Relaxed crystal structures

RbAuI3 (C2/m), relaxed in r2SCAN+rVV10:
{"group": "I2/m", "cell": {"a": 8.559, "b": 7.923, "c": 11.9, "beta": 99.91}, "sites": [["Rb", "4i", 0.4958, 0, 0.2736], ["Au", "2a", 0, 0, 0], ["Au", "2c", 0, 0, 0.5], ["I", "8j", 0.2262, 0.2375, 0.0354], ["I", "4i", 0.9264, 0, 0.278]]}

KAuI3 (C2/m), relaxed in r2SCAN+rVV10:
{"group": "C2/m", "cell": {"a": 12.731, "b": 7.872, "c": 8.582, "beta": 116.23}, "sites": [["K", "4i", 0.21, 0, 0.7085], ["Au", "2a", 0, 0, 0], ["Au", "2d", 0, 0.5, 0.5], ["I", "4i", 0.2274, 0, 0.1268], ["I", "8j", 0.0503, 0.2614, 0.321]]}

KAuI3 (P21/c), no spin, relaxed in r2SCAN+rVV10:
{"group": "P2_1/n", "cell": {"a": 7.21, "b": 9.208, "c": 11.383, "beta": 87.92}, "sites": [["K", "4e", 0.4379, 0.1169, 0.248], ["Au", "2a", 0, 0, 0], ["Au", "2d", 0, 0, 0.5], ["I", "4e", 0.2003, 0.3445, 0.0356], ["I", "4e", 0.6999, 0.1634, 0.9661], ["I", "4e", 0.9228, 1.0062, 0.2342]]}

TlAuI3 (P21/c), relaxed in r2SCAN+rVV10:
{"group": "P2_1/n", "cell": {"a": 7.092, "b": 9.172, "c": 11.282, "beta": 88.41}, "sites": [["Tl", "4e", 0.4332, 0.1219, 0.2488], ["Au", "2a", 0, 0, 0], ["Au", "2d", 0, 0, 0.5], ["I", "4e", 0.1948, 0.3442, 0.0362], ["I", "4e", 0.6941, 0.1627, 0.9653], ["I", "4e", 0.9212, 0.0049, 0.2367]]}

AgCdI3 (Cc), relaxed in LDA:
{"group": "Cc", "cell": {"a": 12.966, "b": 7.532, "c": 8.293, "beta": 120.81}, "sites": [["Ag", "4a", 0, 0.0737, 0], ["Cd", "4a", 0.3281, 0.0945, -0.0164], ["I", "4a", 0.1319, 0.1172, 0.3848], ["I", "4a", 0.477, 0.0747, 0.3757], ["I", "4a", 0.7782, 0.0685, 0.3594]]}

AgHgI3 (Cc), relaxed in r2SCAN+rVV10:
{"group": "Cc", "cell": {"a": 13.249, "b": 7.771, "c": 8.396, "beta": 119.87}, "sites": [["Ag", "4a", 0, 0.0798, 0], ["Hg", "4a", 0.321, 0.1063, 0.9801], ["I", "4a", 0.1338, 0.1169, 0.3874], ["I", "4a", 0.473, 0.0725, 0.3717], ["I", "4a", 0.7796, 0.0638, 0.3558]]}

HgAuI3 (Cc), relaxed in r2SCAN+rVV10:
{"group": "Cc", "cell": {"a": 13.108, "b": 7.842, "c": 8.484, "beta": 119.37}, "sites": [["Au", "4a", 0, 0.0152, 0], ["Hg", "4a", 0.3669, 0.0637, 0.8701], ["I", "4a", 0.1721, 0.1462, 0.2824], ["I", "4a", 0.5069, 0.1102, 0.2502], ["I", "4a", 0.8166, 0.104, 0.2238]]}

HgAuI3 (Cc), no spin, relaxed in r2SCAN+rVV10:
{"group": "Cc", "cell": {"a": 13.401, "b": 7.826, "c": 7.255, "beta": 88.28}, "sites": [["Au", "4a", 0.167, 0.2359, 0.01], ["Hg", "4a", 0.9102, 0.3369, 0.8709], ["I", "4a", 0.2402, 0.3668, 0.3011], ["I", "4a", 0.9081, 0.3211, 0.2734], ["I", "4a", 0.571, 0.3629, 0.2268]]}

AgHgI3 (Cc), relaxed in r2SCAN+rVV10:
{"group": "Cc", "cell": {"a": 13.59, "b": 7.576, "c": 7.252, "beta": 90.82}, "sites": [["Ag", "4a", 0.17, 0.3265, 0], ["Hg", "4a", 0.8485, 0.3089, 0.9883], ["I", "4a", 0.1605, 0.3133, 0.3911], ["I", "4a", 0.8528, 0.3178, 0.3887], ["I", "4a", 0.5095, 0.3537, 0.3471]]}

AgHgI3 (Cc), no spin, relaxed in r2SCAN+rVV10:
{"group": "Cc", "cell": {"a": 13.145, "b": 7.773, "c": 8.32, "beta": 118.66}, "sites": [["Hg", "4a", 0, 0.0898, 0.99], ["Ag", "4a", 0.3514, 0.1051, 0.9632], ["I", "4a", 0.1512, 0.1038, 0.367], ["I", "4a", 0.4936, 0.0778, 0.3447], ["I", "4a", 0.7937, 0.0749, 0.2986]]}

HgAuI3 (I-42d), no spin, relaxed in r2SCAN+rVV10:
{"group": "I-42d", "cell": {"a": 6.351, "c": 37.883}, "sites": [["Au", "8c", 0, 0, 0.0381], ["Hg", "8c", 0, 0, 0.336], ["I", "16e", 0.2793, 0.2925, 0.0423], ["I", "8d", 0.7855, 0.25, 0.125]]}

HgAuI3 (P21), no spin, relaxed in r2SCAN+rVV10:
{"group": "P2_1", "cell": {"a": 8.543, "b": 7.069, "c": 12.761, "beta": 107.82}, "sites": [["Au", "2a", 0.6791, 0.116, 0.1593], ["Au", "2a", 0.9315, 0.9144, 0.0874], ["Hg", "2a", 0.6558, 0.9605, 0.467], ["Hg", "2a", 0.9773, 1.0476, 0.7966], ["I", "2a", 0.7161, 0.4176, 0.0557], ["I", "2a", 0.6169, 0.816, 0.2553], ["I", "2a", 0.7412, 0.8855, 0.8866], ["I", "2a", 0.1419, 0.9239, 0.282], ["I", "2a", 0.5563, 0.3513, 0.4138], ["I", "2a", 0.014, 0.4053, 0.4102]]}

HgAuI3 (Cc), relaxed in r2SCAN+rVV10:
{"group": "Cc", "cell": {"a": 12.793, "b": 7.587, "c": 8.582, "beta": 117.74}, "sites": [["Hg", "4a", 0.003, 0.0508, 0.99], ["Au", "4a", 0.3772, 0.235, 0.0294], ["I", "4a", 0.1501, 0.1004, 0.3446], ["I", "4a", 0.4775, 0.0938, 0.3391], ["I", "4a", 0.7771, 0.0839, 0.2419]]}

TlSnI3 (Cmcm), relaxed in r2SCAN+rVV10:
{"group": "Cmcm", "cell": {"a": 4.559, "b": 14.746, "c": 11.722}, "sites": [["Tl", "4c", 0, 0.249, 0.25], ["Sn", "4a", 0, 0, 0], ["I", "4c", 0, 0.9255, 0.25], ["I", "8f", 0, 0.6428, 0.0572]]}
